Relaxed point defects in B2O3 (Cmc21)

Each is one defect in a periodic cell, named by the atoms that it adds and removes. Nearby atoms may have rearranged, and its site needn't be the most stable one. Unless it was free, the lattice is the bulk crystal's, which may come from another functional.

F in place of one O atom (B48FO71, charge -1), loosely relaxed in HSE06:
120
Lattice="-7.8088 4.6171 -4.1322 7.8088 4.6171 -4.1322 0 -9.2341 -4.1322" pbc="T T T"
B 0.554 0.677 -10.753
B -1.195 0.506 -10.715
B -2.654 -1.645 -10.608
B 2.524 -1.468 -10.595
F 0.566 1.892 -10.155
O -1.674 -0.703 -9.991
O 1.528 -0.509 -10
O -2.076 1.643 -10.007
B 5.167 -3.074 -8.556
B 1.288 -0.649 -8.564
B -2.552 1.533 -8.592
B 2.759 1.645 -8.55
B -2.701 -3.096 -8.532
B -5.31 -3.028 -8.46
B 2.576 -2.986 -8.541
B -1.298 -0.797 -8.547
B -1.264 3.865 -8.54
B 1.335 3.918 -8.515
O -3.876 1.205 -8.384
O -0.038 8.024 -8.359
O -4.003 -3.468 -8.265
O 3.865 -3.411 -8.284
O 0.009 -1.097 -8.255
O 0.034 3.549 -8.238
O 6.099 -4.111 -7.97
O 3.974 1.183 -8.047
O -1.719 -4.06 -7.91
O -6.412 -3.982 -7.941
O 1.614 -3.984 -7.905
O -2.242 -1.78 -7.927
O 5.588 -1.762 -7.925
O -5.541 -1.699 -7.875
O 2.273 -1.662 -7.922
O -1.656 0.539 -7.926
O 1.667 0.652 -7.936
O -2.208 2.856 -7.93
O 2.295 2.965 -7.876
O -1.68 5.174 -7.917
O 1.636 5.275 -7.891
B -2.67 -6.201 -6.471
B 2.576 -6.189 -6.452
B -1.351 -3.9 -6.467
B 1.255 -3.865 -6.463
B 5.272 -1.661 -6.478
B 2.637 -1.569 -6.482
B -2.58 -1.547 -6.483
B -1.271 0.7 -6.489
B 6.545 0.698 -6.471
B 1.318 0.769 -6.507
B -2.597 2.999 -6.492
B 5.198 3.014 -6.488
B -5.189 3.061 -6.474
B 2.611 3.076 -6.456
B -1.33 5.314 -6.47
B 1.264 5.397 -6.457
B -5.042 -1.532 -6.393
B -6.476 0.732 -6.446
O -3.788 -0.931 -6.329
O -3.953 -5.783 -6.196
O 3.881 -5.837 -6.203
O -0.055 -3.512 -6.209
O 3.962 -1.315 -6.194
O 0.008 1.123 -6.233
O -3.882 3.418 -6.228
O 3.92 3.417 -6.18
O -0.049 5.737 -6.196
O -1.551 -0.637 -5.867
O 1.709 -0.553 -5.851
O 6.196 -0.63 -5.857
O -2.264 1.672 -5.862
O 5.568 1.683 -5.858
O -1.638 3.977 -5.854
O -2.34 6.253 -5.858
O -1.679 -5.234 -5.847
O 1.649 -5.182 -5.833
O -2.321 -2.913 -5.837
O 2.198 -2.875 -5.848
O -5.043 -2.775 -5.774
O -6.073 -0.549 -5.798
O -5.554 1.757 -5.833
O 2.231 1.76 -5.839
O 1.657 4.073 -5.826
O 2.19 6.398 -5.837
B 6.479 3.82 -4.456
B -1.275 -5.373 -4.415
B 1.325 -5.344 -4.372
B -2.59 -3.066 -4.367
B 2.629 -3.026 -4.426
B -1.259 -0.749 -4.416
B 1.327 -0.709 -4.414
B 5.18 1.537 -4.424
B -5.215 1.632 -4.381
B -2.626 1.562 -4.417
B 2.59 1.602 -4.408
B -6.575 3.909 -4.429
B -1.314 3.866 -4.4
B 1.282 3.92 -4.395
O 0.021 -5.74 -4.157
O 3.877 1.175 -4.17
O 0.037 -1.11 -4.136
O -3.926 1.223 -4.124
O -0.01 3.518 -4.128
O -1.598 -4.044 -3.789
O 1.684 -4.01 -3.763
O -2.224 -1.725 -3.793
O 2.287 -1.694 -3.787
O -1.663 0.577 -3.805
O 1.634 0.622 -3.785
O 5.521 2.849 -3.8
O -2.272 2.883 -3.785
O 2.244 2.928 -3.773
O -5.577 2.978 -3.781
B -1.325 0.714 -2.36
B 1.272 0.754 -2.339
O 0.024 -3.528 -2.064
O -0.039 1.107 -2.092
O -1.659 -0.626 -1.754
O 1.655 -0.566 -1.73
O -2.306 1.687 -1.737
O 2.189 1.741 -1.692

F in place of one O atom (B48FO71, charge -2, atomic moments summing to 0.6 μB), relaxed in HSE06:
120
Lattice="-7.8088 4.6171 -4.1322 7.8088 4.6171 -4.1322 0 -9.2341 -4.1322" pbc="T T T"
B -2.625 -1.636 -10.61
B 2.564 -1.538 -10.567
B -1.359 0.613 -10.614
F 0.211 2.431 -10.562
B 0.124 1.181 -10.184
O -1.684 -0.673 -9.985
O 1.619 -0.732 -9.956
B 1.306 -0.723 -8.616
B 2.685 1.594 -8.58
B -5.279 -3.089 -8.486
B -2.657 -3.074 -8.535
B 5.199 -3.067 -8.541
B 2.611 -3.049 -8.539
B -1.278 -0.775 -8.546
B -2.619 1.552 -8.543
B -1.273 3.879 -8.537
B 1.341 3.911 -8.52
O -3.936 -3.451 -8.272
O 3.91 -3.435 -8.254
O -3.913 1.198 -8.262
O 0.026 3.537 -8.263
O 0.004 8.081 -8.309
O 0.005 -1.104 -8.236
O 3.959 1.202 -8.154
O -6.265 -3.978 -8.033
O 6.13 -4.077 -7.929
O -1.666 -4.049 -7.92
O 1.647 -4.043 -7.91
O -2.232 -1.757 -7.924
O 2.255 -1.754 -7.901
O -5.532 -1.702 -7.904
O 5.583 -1.738 -7.913
O -1.672 0.563 -7.925
O 1.715 0.585 -7.927
O -2.23 2.88 -7.92
O 2.275 2.933 -7.879
O -1.647 5.194 -7.912
O 1.647 5.247 -7.891
B -2.64 -6.206 -6.47
B 2.609 -6.222 -6.478
B -1.312 -3.901 -6.478
B 1.295 -3.907 -6.471
B -2.58 -1.565 -6.485
B 2.602 -1.599 -6.491
B 5.193 -1.607 -6.476
B -1.268 0.715 -6.495
B 1.325 0.721 -6.526
B 6.532 0.706 -6.471
B -2.601 3.016 -6.481
B 2.616 3.037 -6.469
B 5.209 3.034 -6.476
B -5.204 3.059 -6.473
B -1.288 5.326 -6.464
B -5.105 -1.588 -6.419
B -6.477 0.724 -6.443
B 1.308 5.351 -6.45
O -3.819 -1.055 -6.278
O 0.022 1.124 -6.26
O -3.91 -5.836 -6.178
O 3.906 -5.835 -6.233
O -0.01 -3.532 -6.216
O 3.901 -1.217 -6.213
O -3.888 3.418 -6.225
O 3.92 3.415 -6.186
O -0.003 5.721 -6.179
O -1.684 -5.214 -5.86
O 1.693 -5.208 -5.855
O 5.504 -2.947 -5.854
O -1.576 -0.614 -5.864
O 1.652 -0.604 -5.863
O -2.246 1.691 -5.856
O 2.269 1.705 -5.86
O 5.575 1.702 -5.856
O -1.632 3.99 -5.851
O -2.286 6.275 -5.859
O -2.268 -2.907 -5.846
O 2.241 -2.913 -5.841
O -5.309 -2.813 -5.794
O 6.135 -0.605 -5.837
O -6.051 -0.531 -5.793
O -5.558 1.751 -5.839
O 1.635 3.999 -5.841
O 2.296 6.258 -5.844
B -1.28 -5.35 -4.432
B 1.339 -5.362 -4.402
B -2.592 -3.046 -4.389
B 2.603 -3.041 -4.4
B -1.269 -0.736 -4.414
B 1.312 -0.726 -4.42
B -5.206 1.63 -4.382
B -2.617 1.564 -4.413
B 2.612 1.568 -4.426
B 5.206 1.559 -4.415
B -1.297 3.865 -4.4
B 1.296 3.872 -4.404
B 6.534 3.854 -4.419
B -6.515 3.971 -4.372
O 0.018 -5.69 -4.286
O 3.909 1.175 -4.161
O 0.021 -1.116 -4.131
O -3.91 1.196 -4.149
O -0.002 3.487 -4.124
O -1.614 -4.031 -3.785
O 1.659 -4.018 -3.767
O -2.229 -1.711 -3.788
O 2.27 -1.707 -3.797
O -1.649 0.586 -3.796
O 1.652 0.598 -3.81
O -5.535 2.937 -3.776
O -2.263 2.888 -3.788
O 2.263 2.894 -3.801
O 5.557 2.866 -3.793
B -1.285 0.722 -2.348
B 1.312 0.729 -2.345
O 0.015 -3.55 -2.056
O 0.002 1.115 -2.112
O 1.649 -0.597 -1.762
O 2.261 1.715 -1.752
O -1.637 -0.61 -1.734
O -2.254 1.694 -1.719

F in place of one O atom (B48FO71, charge -3), loosely relaxed in HSE06:
120
Lattice="-7.8088 4.6171 -4.1322 7.8088 4.6171 -4.1322 0 -9.2341 -4.1322" pbc="T T T"
B 0.327 0.944 -11.158
F 0.164 2.201 -10.813
B -2.59 -1.622 -10.663
B 2.549 -1.568 -10.533
O -1.566 -0.848 -10.189
B -0.544 0.026 -10.154
O 1.595 -0.792 -9.87
B -0.65 -0.06 -8.574
B -2.609 1.636 -8.577
B 2.661 1.598 -8.578
B 2.685 -3.085 -8.526
B 5.281 -3.111 -8.549
B -5.306 -3.04 -8.512
B -2.748 -3.047 -8.514
B 1.414 -0.777 -8.49
B -1.294 3.913 -8.532
B 1.294 3.9 -8.515
O -0.06 7.976 -8.414
O -4.055 -3.568 -8.315
O 3.964 -3.486 -8.26
O -0.004 3.508 -8.25
O 6.271 -4.024 -8.158
O -3.89 1.23 -8.206
O 3.941 1.214 -8.199
O -6.453 -3.978 -7.999
O 0.105 -1 -7.962
O -1.703 -4.047 -7.918
O 1.673 -4.032 -7.905
O -2.459 -1.827 -7.907
O 2.344 -1.764 -7.872
O -5.552 -1.709 -7.903
O 5.599 -1.748 -7.92
O 1.74 0.603 -7.893
O -1.62 0.676 -7.861
O 2.247 2.937 -7.884
O -2.273 2.969 -7.893
O -1.623 5.244 -7.926
O 1.616 5.243 -7.888
B -2.663 -1.6 -6.558
B -2.658 -6.206 -6.485
B 2.638 -6.189 -6.471
B -1.328 -3.896 -6.491
B 1.305 -3.888 -6.468
B -6.511 0.729 -6.451
B 1.327 0.726 -6.481
B 6.507 0.711 -6.488
B 2.602 3.043 -6.474
B 5.193 3.026 -6.528
B -5.209 3.059 -6.456
B -2.609 3.051 -6.47
B 5.233 -1.652 -6.435
B -5.157 -1.602 -6.387
B 2.666 -1.588 -6.447
B -1.293 0.723 -6.437
B -1.326 5.362 -6.448
B 1.283 5.35 -6.433
O -3.938 -5.812 -6.204
O 3.924 -5.829 -6.227
O -0.006 -3.536 -6.237
O 3.937 -1.161 -6.212
O -3.889 -1.091 -6.172
O 0.023 1.113 -6.181
O -3.909 3.423 -6.187
O 3.902 3.424 -6.228
O -0.016 5.739 -6.157
O -1.696 -5.224 -5.87
O 1.712 -5.185 -5.851
O -1.628 -0.61 -5.881
O 5.532 1.69 -5.898
O -1.627 4 -5.85
O -2.367 6.234 -5.888
O -2.271 -2.927 -5.846
O 2.27 -2.902 -5.817
O 5.525 -2.859 -5.784
O -5.42 -2.839 -5.793
O -6.151 -0.558 -5.808
O 1.689 -0.593 -5.834
O 6.182 -0.584 -5.843
O -5.58 1.743 -5.826
O -2.269 1.713 -5.848
O 2.266 1.718 -5.844
O 1.619 4 -5.833
O 2.32 6.237 -5.84
B -1.304 -0.736 -4.458
B 6.47 3.898 -4.484
B -1.312 -5.357 -4.436
B 1.331 -5.327 -4.415
B -2.599 -3.049 -4.421
B 2.634 -3.034 -4.373
B 1.299 -0.723 -4.413
B -5.237 1.621 -4.376
B -2.64 1.587 -4.423
B 2.617 1.572 -4.414
B 5.187 1.578 -4.448
B -6.603 3.856 -4.417
B -1.317 3.895 -4.397
B 1.29 3.88 -4.39
O 0.015 -5.639 -4.322
O -0.001 -1.1 -4.163
O 3.899 1.144 -4.172
O -3.939 1.225 -4.14
O -0.01 3.517 -4.111
O 5.46 2.893 -3.898
O -1.64 -4.034 -3.798
O 1.676 -4.014 -3.762
O -2.25 -1.716 -3.829
O 2.253 -1.697 -3.768
O -1.678 0.596 -3.832
O 1.646 0.605 -3.793
O -5.599 2.942 -3.759
O -2.282 2.905 -3.804
O 2.264 2.899 -3.788
B -1.338 0.719 -2.389
B 1.27 0.745 -2.357
O -0.005 -3.499 -2.109
O -0.036 1.113 -2.148
O -1.653 -0.637 -1.833
O -2.305 1.703 -1.789
O 1.642 -0.578 -1.727
O 2.198 1.737 -1.725
